Relaxed structures from a DFT study of SO2 adsorbed on Si(100)-(2×1), with one H on each dimer atom

They can include metastable forms and reference structures, such as a clean host or a free molecule. Learned potentials proposed many of the starting structures, and made any amorphous part.

A slab (H24O2SSi56), relaxed in r2SCAN+rVV10 with the first 32 atoms held:
83
Lattice="10.8715 0 0 0 10.8715 0 0 0 27" pbc="T T F"
H 0.806 0.806 5.006
H 6.239 0.804 5
H 1.912 1.912 5.006
H 7.35 1.914 5
H 3.524 3.524 5.006
H 8.957 3.522 5
H 4.63 4.63 5.006
H 10.068 4.632 5
H 0.804 6.239 5
H 6.242 6.242 5.006
H 7.348 7.348 5.006
H 1.914 7.35 5
H 3.522 8.957 5
H 8.959 8.959 5.006
H 4.632 10.068 5
H 10.066 10.066 5.006
Si 0 0 5.928
Si 5.436 0 5.928
Si 2.718 2.718 5.928
Si 8.154 2.718 5.928
Si 0 5.436 5.928
Si 5.436 5.436 5.928
Si 2.718 8.154 5.928
Si 8.154 8.154 5.928
Si 4.077 1.359 7.287
Si 9.513 1.359 7.287
Si 1.359 4.077 7.287
Si 6.795 4.077 7.287
Si 4.077 6.795 7.287
Si 9.513 6.795 7.287
Si 1.359 9.513 7.287
Si 6.795 9.513 7.287
Si 8.129 0.024 8.644
Si 5.459 2.693 8.644
Si 10.849 2.741 8.644
Si 8.177 5.413 8.643
Si 2.695 5.458 8.643
Si 0.023 8.131 8.643
Si 5.413 8.179 8.644
Si 2.742 10.849 8.644
Si 1.362 1.36 9.919
Si 4.077 4.074 9.918
Si 6.796 6.797 9.917
Si 9.51 9.511 9.917
Si 6.791 1.355 10.086
Si 9.51 4.076 10.083
Si 1.361 6.796 10.081
Si 4.082 9.519 10.086
Si 10.868 0.003 11.228
Si 2.72 2.716 11.24
Si 5.436 5.436 11.228
Si 8.15 8.158 11.238
Si 5.439 -0.001 11.501
Si 8.148 2.715 11.482
Si -0.001 5.438 11.478
Si 2.724 8.156 11.478
Si 9.582 1.279 12.722
Si 4.009 1.442 12.744
Si 1.433 4.008 12.72
Si 6.714 4.151 12.72
Si 4.155 6.721 12.719
Si 9.438 6.87 12.719
Si 6.875 9.435 12.744
Si 1.28 9.584 12.714
Si 2.186 0.523 13.913
Si 0.49 2.226 13.935
Si 3.218 4.941 13.938
Si 7.653 5.932 13.937
Si 5.952 7.631 13.942
Si 10.37 8.656 13.939
Si 4.923 3.246 13.956
Si 8.671 10.36 13.954
H 2.534 0.143 15.326
H 0.124 2.59 15.336
H 2.837 5.326 15.33
H 8.03 5.554 15.331
H 5.574 7.969 15.346
H 10.759 8.277 15.33
O 5.5 0.057 15.359
H 5.299 2.913 15.358
H 8.33 10.736 15.355
S 4.7 10.697 16.539
O 4.6 0.885 17.507

A slab (H24O2SSi56), relaxed in r2SCAN+rVV10 with the first 32 atoms held:
83
Lattice="10.8715 0 0 0 10.8715 0 0 0 27" pbc="T T F"
H 0.806 0.806 5.006
H 6.239 0.804 5
H 1.912 1.912 5.006
H 7.35 1.914 5
H 3.524 3.524 5.006
H 8.957 3.522 5
H 4.63 4.63 5.006
H 10.068 4.632 5
H 0.804 6.239 5
H 6.242 6.242 5.006
H 7.348 7.348 5.006
H 1.914 7.35 5
H 3.522 8.957 5
H 8.959 8.959 5.006
H 4.632 10.068 5
H 10.066 10.066 5.006
Si 0 0 5.928
Si 5.436 0 5.928
Si 2.718 2.718 5.928
Si 8.154 2.718 5.928
Si 0 5.436 5.928
Si 5.436 5.436 5.928
Si 2.718 8.154 5.928
Si 8.154 8.154 5.928
Si 4.077 1.359 7.287
Si 9.513 1.359 7.287
Si 1.359 4.077 7.287
Si 6.795 4.077 7.287
Si 4.077 6.795 7.287
Si 9.513 6.795 7.287
Si 1.359 9.513 7.287
Si 6.795 9.513 7.287
Si 8.129 0.023 8.644
Si 5.459 2.694 8.644
Si 10.85 2.741 8.643
Si 8.176 5.413 8.643
Si 2.695 5.459 8.644
Si 0.023 8.131 8.643
Si 5.413 8.178 8.643
Si 2.743 10.849 8.644
Si 1.362 1.36 9.918
Si 4.076 4.075 9.918
Si 6.796 6.798 9.917
Si 9.511 9.512 9.917
Si 6.788 1.354 10.086
Si 9.511 4.075 10.081
Si 1.361 6.798 10.083
Si 4.082 9.517 10.086
Si 0 0 11.228
Si 2.721 2.716 11.24
Si 5.434 5.439 11.228
Si 8.15 8.158 11.237
Si 8.151 2.712 11.478
Si 10.87 5.437 11.477
Si 2.721 8.16 11.482
Si 5.437 10.869 11.501
Si 9.587 1.28 12.718
Si 3.995 1.427 12.746
Si 1.428 4.003 12.719
Si 6.723 4.155 12.715
Si 4.157 6.726 12.722
Si 9.438 6.869 12.719
Si 6.873 9.433 12.743
Si 1.286 9.595 12.72
Si 0.494 2.219 13.938
Si 4.911 3.252 13.916
Si 3.209 4.948 13.935
Si 7.652 5.937 13.938
Si 10.377 8.653 13.936
Si 8.678 10.354 13.94
Si 2.189 0.515 13.957
Si 5.95 7.636 13.953
H 0.109 2.601 15.329
H 5.288 2.913 15.332
H 2.844 5.315 15.335
H 8.032 5.548 15.329
H 10.755 8.276 15.33
H 8.343 10.731 15.345
O 5.377 10.8 15.31
H 2.519 0.141 15.359
H 5.575 7.974 15.356
S 5.619 0.686 16.516
O 4.583 0.717 17.513

A slab (H24O2SSi56), relaxed in r2SCAN+rVV10 with the first 32 atoms held:
83
Lattice="10.8715 0 0 0 10.8715 0 0 0 27" pbc="T T F"
H 0.806 0.806 5.006
H 6.239 0.804 5
H 1.912 1.912 5.006
H 7.35 1.914 5
H 3.524 3.524 5.006
H 8.957 3.522 5
H 4.63 4.63 5.006
H 10.068 4.632 5
H 0.804 6.239 5
H 6.242 6.242 5.006
H 7.348 7.348 5.006
H 1.914 7.35 5
H 3.522 8.957 5
H 8.959 8.959 5.006
H 4.632 10.068 5
H 10.066 10.066 5.006
Si 0 0 5.928
Si 5.436 0 5.928
Si 2.718 2.718 5.928
Si 8.154 2.718 5.928
Si 0 5.436 5.928
Si 5.436 5.436 5.928
Si 2.718 8.154 5.928
Si 8.154 8.154 5.928
Si 4.077 1.359 7.287
Si 9.513 1.359 7.287
Si 1.359 4.077 7.287
Si 6.795 4.077 7.287
Si 4.077 6.795 7.287
Si 9.513 6.795 7.287
Si 1.359 9.513 7.287
Si 6.795 9.513 7.287
Si 8.132 0.023 8.643
Si 5.458 2.695 8.643
Si 10.848 2.741 8.644
Si 8.177 5.413 8.643
Si 2.695 5.46 8.643
Si 0.025 8.131 8.644
Si 5.411 8.177 8.644
Si 2.741 10.847 8.644
Si 1.358 1.357 9.918
Si 4.079 4.08 9.917
Si 6.793 6.794 9.917
Si 9.515 9.513 9.918
Si 6.794 1.358 10.081
Si 9.514 4.08 10.083
Si 1.364 6.799 10.086
Si 4.071 9.508 10.086
Si 2.716 2.722 11.228
Si 5.432 5.441 11.238
Si 8.154 8.153 11.228
Si 0.002 10.87 11.239
Si 8.152 2.72 11.478
Si 0.003 5.442 11.482
Si 2.719 8.151 11.5
Si 5.434 10.866 11.478
Si 9.582 1.286 12.719
Si 4.006 1.439 12.713
Si 1.439 4.008 12.722
Si 6.72 4.152 12.719
Si 4.155 6.716 12.744
Si 9.439 6.876 12.72
Si 6.869 9.435 12.719
Si 1.276 9.581 12.743
Si 2.195 0.533 13.913
Si 0.493 2.229 13.935
Si 4.934 3.22 13.938
Si 7.658 5.937 13.937
Si 5.959 7.639 13.941
Si 8.649 10.372 13.938
Si 3.231 4.919 13.953
Si 10.344 8.667 13.956
H 2.577 0.185 15.326
H 0.129 2.595 15.336
H 5.313 2.831 15.329
H 8.036 5.56 15.331
H 5.621 8.017 15.346
O 2.662 8.09 15.349
H 8.264 10.754 15.329
H 2.854 5.259 15.355
H 10.678 8.291 15.357
S 2.896 8.885 16.532
O 1.841 8.979 17.504

A slab (H24O2SSi56), relaxed in r2SCAN+rVV10 with the first 32 atoms held:
83
Lattice="10.8715 0 0 0 10.8715 0 0 0 27" pbc="T T F"
H 0.806 0.806 5.006
H 6.239 0.804 5
H 1.912 1.912 5.006
H 7.35 1.914 5
H 3.524 3.524 5.006
H 8.957 3.522 5
H 4.63 4.63 5.006
H 10.068 4.632 5
H 0.804 6.239 5
H 6.242 6.242 5.006
H 7.348 7.348 5.006
H 1.914 7.35 5
H 3.522 8.957 5
H 8.959 8.959 5.006
H 4.632 10.068 5
H 10.066 10.066 5.006
Si 0 0 5.928
Si 5.436 0 5.928
Si 2.718 2.718 5.928
Si 8.154 2.718 5.928
Si 0 5.436 5.928
Si 5.436 5.436 5.928
Si 2.718 8.154 5.928
Si 8.154 8.154 5.928
Si 4.077 1.359 7.287
Si 9.513 1.359 7.287
Si 1.359 4.077 7.287
Si 6.795 4.077 7.287
Si 4.077 6.795 7.287
Si 9.513 6.795 7.287
Si 1.359 9.513 7.287
Si 6.795 9.513 7.287
Si 8.131 0.025 8.644
Si 5.46 2.695 8.644
Si 10.847 2.741 8.644
Si 8.177 5.412 8.644
Si 2.695 5.459 8.643
Si 0.023 8.131 8.643
Si 5.413 8.177 8.643
Si 2.741 10.849 8.643
Si 1.357 1.358 9.918
Si 4.079 4.077 9.918
Si 6.794 6.793 9.918
Si 9.513 9.514 9.918
Si 6.801 1.365 10.086
Si 9.508 4.072 10.086
Si 1.357 6.792 10.083
Si 4.079 9.515 10.082
Si 10.87 0.002 11.237
Si 2.717 2.719 11.23
Si 5.438 5.434 11.237
Si 8.155 8.152 11.23
Si 5.441 0.005 11.48
Si 8.155 2.719 11.5
Si 10.867 5.431 11.483
Si 2.718 8.154 11.477
Si 9.594 1.283 12.742
Si 4.002 1.436 12.719
Si 1.43 3.997 12.722
Si 6.719 4.158 12.742
Si 4.15 6.723 12.718
Si 9.433 6.866 12.722
Si 6.872 9.438 12.719
Si 1.287 9.586 12.718
Si 2.221 0.499 13.937
Si 4.909 3.239 13.934
Si 3.211 4.939 13.936
Si 5.935 7.657 13.937
Si 10.375 8.647 13.936
Si 8.675 10.345 13.934
Si 0.524 2.202 13.951
Si 7.637 5.96 13.951
O 8.216 2.78 15.176
H 2.605 0.119 15.329
H 5.253 2.868 15.343
H 2.837 5.314 15.332
H 5.554 8.041 15.329
H 10.749 8.273 15.332
H 8.304 10.689 15.343
H 0.187 2.573 15.356
H 8.008 5.623 15.356
S 7.873 2.437 16.536
O 8.557 3.122 17.599

A slab (H24O2SSi56), relaxed in r2SCAN+rVV10 with the first 32 atoms held:
83
Lattice="10.8715 0 0 0 10.8715 0 0 0 27" pbc="T T F"
H 0.806 0.806 5.006
H 6.239 0.804 5
H 1.912 1.912 5.006
H 7.35 1.914 5
H 3.524 3.524 5.006
H 8.957 3.522 5
H 4.63 4.63 5.006
H 10.068 4.632 5
H 0.804 6.239 5
H 6.242 6.242 5.006
H 7.348 7.348 5.006
H 1.914 7.35 5
H 3.522 8.957 5
H 8.959 8.959 5.006
H 4.632 10.068 5
H 10.066 10.066 5.006
Si 0 0 5.928
Si 5.436 0 5.928
Si 2.718 2.718 5.928
Si 8.154 2.718 5.928
Si 0 5.436 5.928
Si 5.436 5.436 5.928
Si 2.718 8.154 5.928
Si 8.154 8.154 5.928
Si 4.077 1.359 7.287
Si 9.513 1.359 7.287
Si 1.359 4.077 7.287
Si 6.795 4.077 7.287
Si 4.077 6.795 7.287
Si 9.513 6.795 7.287
Si 1.359 9.513 7.287
Si 6.795 9.513 7.287
Si 8.132 0.019 8.642
Si 0 2.732 8.637
Si 5.462 2.691 8.645
Si 8.152 5.423 8.64
Si 2.693 5.462 8.644
Si 0.024 8.131 8.643
Si 2.738 10.86 8.647
Si 5.415 8.168 8.651
Si 4.076 4.076 9.914
Si 9.512 9.509 9.919
Si 1.383 1.376 9.955
Si 9.516 4.079 10.02
Si 6.765 6.776 9.961
Si 6.795 1.35 10.083
Si 1.362 6.801 10.086
Si 4.079 9.52 10.069
Si 8.145 8.153 11.238
Si 0.011 10.864 11.234
Si 2.751 2.753 11.284
Si 5.4 5.391 11.293
Si 8.208 2.709 11.422
Si 10.826 5.439 11.433
Si 2.731 8.172 11.479
Si 5.429 10.863 11.489
Si 9.592 1.272 12.712
Si 1.358 4.015 12.687
Si 6.808 4.12 12.68
Si 9.433 6.873 12.721
Si 6.862 9.424 12.737
Si 1.292 9.594 12.734
Si 4.015 1.435 12.764
Si 4.141 6.74 12.759
Si 0.486 2.216 13.947
Si 7.663 5.923 13.948
Si 10.367 8.661 13.941
Si 8.659 10.36 13.939
Si 2.201 0.519 13.969
Si 5.502 2.749 14.045
Si 2.61 5.471 14.017
Si 5.956 7.629 13.979
H 1.661 6.372 14.739
H 6.351 1.796 14.819
O 4.881 3.852 15.139
H 0.09 2.604 15.332
H 8.05 5.532 15.334
H 10.731 8.286 15.337
H 8.297 10.745 15.334
H 2.558 0.144 15.367
H 5.598 8.008 15.375
S 3.375 4.173 15.748
O 3.59 5.076 16.882

A slab (H24O2SSi56), relaxed in r2SCAN+rVV10 with the first 32 atoms held:
83
Lattice="10.8715 0 0 0 10.8715 0 0 0 27" pbc="T T F"
H 0.806 0.806 5.006
H 6.239 0.804 5
H 1.912 1.912 5.006
H 7.35 1.914 5
H 3.524 3.524 5.006
H 8.957 3.522 5
H 4.63 4.63 5.006
H 10.068 4.632 5
H 0.804 6.239 5
H 6.242 6.242 5.006
H 7.348 7.348 5.006
H 1.914 7.35 5
H 3.522 8.957 5
H 8.959 8.959 5.006
H 4.632 10.068 5
H 10.066 10.066 5.006
Si 0 0 5.928
Si 5.436 0 5.928
Si 2.718 2.718 5.928
Si 8.154 2.718 5.928
Si 0 5.436 5.928
Si 5.436 5.436 5.928
Si 2.718 8.154 5.928
Si 8.154 8.154 5.928
Si 4.077 1.359 7.287
Si 9.513 1.359 7.287
Si 1.359 4.077 7.287
Si 6.795 4.077 7.287
Si 4.077 6.795 7.287
Si 9.513 6.795 7.287
Si 1.359 9.513 7.287
Si 6.795 9.513 7.287
Si 8.129 0.027 8.645
Si 5.46 2.695 8.643
Si 8.174 5.425 8.647
Si 2.696 5.455 8.642
Si 0.026 8.127 8.645
Si 5.436 8.168 8.637
Si 2.716 10.86 8.64
Si 10.851 2.732 8.651
Si 4.076 4.073 9.918
Si 9.512 9.512 9.914
Si 1.329 1.34 9.962
Si 6.818 6.811 9.954
Si 4.081 9.515 10.018
Si 6.798 1.366 10.086
Si 9.515 4.085 10.07
Si 1.36 6.785 10.083
Si 2.709 2.717 11.238
Si 5.447 5.428 11.233
Si 8.187 8.189 11.284
Si 10.836 10.825 11.294
Si 5.39 0.003 11.432
Si 2.774 8.145 11.42
Si 8.167 2.736 11.479
Si 10.865 5.428 11.49
Si 3.998 1.437 12.721
Si 1.426 3.988 12.737
Si 6.728 4.159 12.735
Si 4.157 6.708 12.711
Si 6.793 9.451 12.686
Si 1.374 9.555 12.679
Si 9.577 1.304 12.76
Si 9.452 6.872 12.765
Si 2.228 0.486 13.947
Si 4.931 3.226 13.94
Si 3.223 4.925 13.938
Si 5.922 7.652 13.947
Si 8.04 0.039 14.017
Si 0.521 2.192 13.979
Si 7.638 5.956 13.968
Si 0.067 8.189 14.045
H 7.09 0.942 14.732
H 0.91 7.235 14.826
O 10.314 9.306 15.122
H 2.615 0.094 15.332
H 5.293 2.853 15.338
H 2.861 5.31 15.333
H 5.525 8.039 15.332
H 0.164 2.57 15.376
H 7.995 5.58 15.367
S 8.805 9.604 15.74
O 9.01 10.492 16.888
